Relaxed structures from a DFT study of the aqueous equilibrium [WO(C2O4)(OH)2(H2O)] + C2H2O4 ⇌ [WO2(C2HO4)(C2H2O4)(OH)(H2O)]; ligand, in any protonation state: oxalate

They can include metastable forms and fragments. Learned potentials proposed many of the starting structures.

A dissolved species (4 C, 6 H, 12 O and 1 W atoms, singlet), relaxed in B3LYP-D4 in a continuum of water:
23
pbc="F F F"
W 0.134 1.497 1.497
O -0.677 -0.033 -3.209
C 0.596 0.259 -3.036
O 1.476 0.163 -3.858
C 0.864 0.759 -1.602
O -0.058 0.875 -0.794
O 2.106 1.022 -1.37
O 1.762 -2.889 1.729
C 0.602 -2.908 1.395
O -0.046 -4.019 1.096
C -0.264 -1.626 1.271
O 0.356 -0.544 1.564
O -1.435 -1.739 0.915
O -1.975 0.827 1.268
O 1.828 1.718 1.102
O 0.04 1.759 3.192
O -0.613 3.129 0.89
H -0.833 -0.353 -4.12
H 2.196 1.34 -0.407
H -0.971 -3.813 0.848
H -2.065 -0.138 1.05
H -2.504 1.326 0.622
H -0.518 3.386 -0.044

A dissolved species (4 C, 4 H, 11 O and 1 W atoms, singlet), relaxed in B3LYP-D4 in a continuum of water:
20
pbc="F F F"
W 0.603 0.801 -1.167
O 0.402 -3.761 -1.861
C -0.49 -3.436 -1.116
O -1.352 -4.294 -0.601
C -0.726 -1.968 -0.673
O 0.124 -1.135 -1.18
O -1.647 -1.709 0.086
O 0.801 2.614 -0.287
C 1.069 2.8 0.973
O 1.238 3.858 1.536
C 1.155 1.455 1.73
O 0.985 0.426 1.078
O 1.403 1.449 2.995
O -1.419 0.971 -0.128
O -0.072 1.373 -2.64
O 2.27 0.553 -1.518
H -1.992 -3.831 -0.023
H 1.516 2.36 3.344
H -2.102 1.392 -0.677
H -1.766 0.082 0.129

A dissolved species (4 C, 4 H, 11 O and 1 W atoms, singlet), relaxed in B3LYP-D4 in a continuum of water:
20
pbc="F F F"
W -1.799 0.239 0.801
O -0.011 1.704 0.533
C 0.822 1.654 1.436
O 1.861 2.42 1.472
C 0.59 0.621 2.56
O -0.492 -0.062 2.348
O 1.359 0.513 3.49
O 1.727 -2.239 -2.992
C 1.423 -2.137 -1.712
O 2.027 -2.715 -0.843
C 0.229 -1.218 -1.363
O -0.097 -1.081 -0.187
O -0.34 -0.655 -2.377
O -2.77 1.444 1.547
O -2.684 -1.228 0.988
O -2.093 0.666 -1.07
H -2.193 1.607 -1.298
H -1.108 -0.065 -2.036
H 1.137 -1.705 -3.56
H 2.412 2.24 2.264

A dissolved species (4 C, 4 H, 11 O and 1 W atoms, singlet), relaxed in B3LYP-D4 in a continuum of water:
20
pbc="F F F"
W 0.274 0.443 -1.239
O 0.491 -1.263 -2.25
C -0.484 -2.147 -2.339
O -0.426 -3.197 -2.93
C -1.744 -1.652 -1.572
O -1.52 -0.479 -1.032
O -2.771 -2.286 -1.51
O -0.268 1.555 0.231
C -0.978 1.781 1.316
O -2.154 2.041 1.324
C -0.173 1.726 2.638
O -0.605 2.208 3.656
O 0.983 1.093 2.506
O 0.737 -0.994 0.533
O -0.088 1.476 -2.539
O 2.123 0.7 -1.204
H 1.456 1.053 3.362
H 1.033 -0.528 1.34
H 2.737 0.174 -0.66
H 1.377 -1.706 0.368

A dissolved species with 12 outer waters (4 C, 28 H, 23 O and 1 W atoms, singlet), relaxed in B3LYP-D4 in a continuum of water:
56
pbc="F F F"
W 0.748 -1.569 -2.147
O -2.78 -4.54 -2.551
C -3.084 -3.61 -1.829
O -4.103 -3.646 -1.012
C -2.268 -2.294 -1.877
O -1.003 -2.508 -2.089
O -2.803 -1.206 -1.761
O 2.015 -0.04 -1.759
C 1.983 0.705 -0.692
O 2.746 1.616 -0.447
C 0.804 0.333 0.232
O 0.082 -0.599 -0.174
O 0.556 0.973 1.298
O -0.594 0.084 -2.782
O 1.272 -1.823 -3.769
O 1.593 -2.773 -1.243
H -4.241 -2.831 -0.378
H 1.195 1.771 1.611
H -0.294 1.048 -2.856
H -1.486 0.05 -2.38
O 1.536 -3.521 1.997
H 0.625 -3.726 1.67
H 1.485 -3.618 2.959
O 1.769 2.893 2.258
H 1.842 2.761 3.216
H 2.651 3.266 1.947
O 4.037 4.007 1.497
H 4.632 3.389 1.044
H 3.821 4.699 0.82
O -0.226 4.473 1.069
H 0.392 3.963 1.636
H -1.055 3.971 1.087
O 3.305 5.839 -0.409
H 2.914 6.64 -0.028
H 2.542 5.319 -0.756
O -4.52 -1.834 0.698
H -3.624 -1.561 1.027
H -4.915 -1.032 0.322
O 2.835 -1.177 1.234
H 2.337 -1.981 1.516
H 2.964 -0.67 2.049
O -0.979 -3.919 0.995
H -1.415 -3.07 1.222
H -1.688 -4.595 1.059
O 1.324 4.039 -1.147
H 0.684 4.196 -0.408
H 1.892 3.318 -0.818
O 0.178 2.54 -3.139
H 0.54 3.103 -2.408
H -0.519 3.07 -3.554
O -3.16 -5.685 0.959
H -3.708 -5.15 0.357
H -3.667 -5.723 1.785
O -2.006 -1.376 1.526
H -1.816 -1.007 2.401
H -1.342 -0.983 0.921

A dissolved species with 12 outer waters (4 C, 28 H, 23 O and 1 W atoms, singlet), relaxed in B3LYP-D4 in a continuum of water:
56
pbc="F F F"
W 1.728 0.559 -0.391
O 2.142 -3.882 -0.258
C 1.168 -3.592 0.42
O 0.259 -4.451 0.759
C 0.993 -2.137 0.927
O 1.756 -1.289 0.294
O 0.232 -1.858 1.835
O 1.455 2.561 -0.316
C 1.732 3.307 0.712
O 1.502 4.498 0.786
C 2.357 2.474 1.862
O 2.416 1.25 1.653
O 2.752 3.007 2.947
O -0.109 0.667 0.837
O 0.839 0.371 -1.864
O 3.388 0.593 -0.881
H -0.577 -4.117 1.293
H 2.675 4.066 3.035
H -0.993 0.819 0.351
H -0.225 -0.085 1.455
O -1.822 -3.883 2.061
H -2.619 -3.73 1.48
H -1.656 -3.033 2.498
O -2.328 1.128 -0.389
H -2.742 0.268 -0.646
H -2.014 1.554 -1.229
O -1.001 4.69 -0.847
H -0.138 4.766 -0.401
H -1.608 4.337 -0.153
O -0.694 -2.168 -1.482
H -0.181 -1.396 -1.773
H -0.53 -2.875 -2.154
O -0.27 -4.156 -3.31
H -1.072 -4.682 -3.449
H 0.4 -4.795 -2.962
O 4.581 3.086 0.121
H 5.246 2.903 0.803
H 4.367 2.21 -0.248
O 1.706 -5.77 -2.268
H 1.375 -6.609 -1.913
H 1.923 -5.228 -1.478
O -1.178 2.447 -2.473
H -0.359 1.923 -2.418
H -1.005 3.266 -1.947
O -3.962 -3.491 0.479
H -3.772 -2.7 -0.086
H -4.75 -3.255 0.992
O -2.7 3.489 1.003
H -2.736 2.601 0.58
H -3.609 3.822 0.969
O 2.632 5.484 3.185
H 2.097 5.752 3.951
H 2.108 5.723 2.399
O -3.206 -1.375 -1.096
H -2.286 -1.701 -1.315
H -3.686 -1.365 -1.939

A dissolved species with 12 outer waters (4 C, 30 H, 24 O and 1 W atoms, singlet), relaxed in B3LYP-D4 in a continuum of water:
59
pbc="F F F"
W 0.613 2.211 2.88
O 1.071 0.407 -1.784
C 2.204 0.89 -1.371
O 3.238 0.973 -2.007
C 2.106 1.403 0.079
O 1.023 1.414 0.668
O 3.223 1.843 0.558
O 1.507 -2.194 4.365
C 0.984 -2.178 3.269
O 0.936 -3.22 2.48
C 0.263 -0.905 2.763
O 0.801 0.195 3.15
O -0.76 -1.017 2.088
O -1.381 1.53 2.245
O 2.349 2.493 2.892
O 0.147 2.589 4.494
O 0.058 3.764 1.936
H 1.055 0.084 -2.77
H 3.061 2.158 1.512
H 0.598 -3.035 1.536
H -1.414 0.568 2.015
H -1.788 2.058 1.499
H -0.637 3.714 1.233
O -0.733 -2.579 -3.633
H -0.219 -3.378 -3.439
H -1.123 -2.304 -2.763
O -1.512 1.371 -4.23
H -2.234 0.956 -4.726
H -0.744 0.771 -4.35
O 0.418 -2.814 -0.016
H -0.373 -2.359 -0.411
H 0.554 -3.619 -0.539
O 2.764 -1.268 0.455
H 1.977 -1.791 0.203
H 3.432 -1.461 -0.234
O 4.702 -1.513 -1.601
H 4.365 -0.693 -2.006
H 4.534 -2.201 -2.264
O -0.445 5.967 3.641
H -0.272 5.223 3.027
H -0.548 6.737 3.063
O 0.685 -0.392 -4.145
H 0.23 -1.277 -4.031
H 1.408 -0.516 -4.779
O -1.695 -1.674 -1.249
H -2.555 -2.015 -0.895
H -1.772 -0.694 -1.285
O -1.994 3.128 0.252
H -1.922 2.48 -0.502
H -2.85 3.574 0.169
O -1.615 1.134 -1.488
H -1.701 1.265 -2.465
H -0.652 1.023 -1.364
O -3.935 -2.767 -0.142
H -4.637 -2.125 0.044
H -3.514 -2.951 0.736
O -2.493 -3.256 2.123
H -1.845 -2.521 2.135
H -2.943 -3.206 2.979

A dissolved species with 12 outer waters (4 C, 30 H, 24 O and 1 W atoms, singlet), relaxed in B3LYP-D4 in a continuum of water:
59
pbc="F F F"
W 0.574 -0.258 0.677
O 0.238 0.442 -4.14
C 1.504 0.418 -3.821
O 2.447 0.648 -4.548
C 1.701 0.061 -2.335
O 0.739 -0.294 -1.654
O 2.913 0.187 -1.905
O 1.409 -4.832 -0.561
C 0.378 -4.639 0.055
O -0.264 -5.584 0.692
C -0.269 -3.236 0.068
O 0.566 -2.287 0.309
O -1.467 -3.116 -0.177
O -1.471 -0.477 -0.021
O 2.338 -0.242 0.604
O 0.19 -0.384 2.363
O 0.22 1.55 0.368
H 0.084 0.696 -5.125
H 2.917 -0.003 -0.909
H -1.066 -5.264 1.248
H -1.726 -1.427 -0.146
H -1.712 0.024 -0.88
H 0.566 2.071 -0.449
O 3.579 3.422 -0.817
H 3.779 4.359 -0.678
H 3.578 3.016 0.091
O -2.693 3.296 -1.375
H -2.187 4.015 -1.783
H -2.428 3.306 -0.425
O -0.217 1.034 -6.595
H 0.418 1.679 -6.948
H -1.087 1.451 -6.706
O 1.572 3.42 3.143
H 1.24 4.182 2.645
H 0.763 2.897 3.366
O 1.107 2.824 -1.66
H 0.593 3.628 -1.832
H 2.019 3.13 -1.398
O -1.808 3.132 1.274
H -1.052 2.571 0.975
H -1.417 4.002 1.449
O 3.494 2.176 1.597
H 3.14 1.304 1.333
H 2.781 2.582 2.148
O -2.165 -4.808 2.224
H -2.458 -5.508 2.867
H -2.965 -4.492 1.778
O -0.623 -2.889 3.654
H -0.42 -2.101 3.119
H -1.176 -3.465 3.088
O -2.925 -6.688 4.012
H -2.718 -7.593 3.726
H -2.447 -6.582 4.85
O -0.72 1.955 3.72
H -0.472 1.085 3.349
H -1.298 2.345 3.035
O -2.073 0.773 -2.2
H -2.242 1.723 -1.971
H -1.281 0.762 -2.767
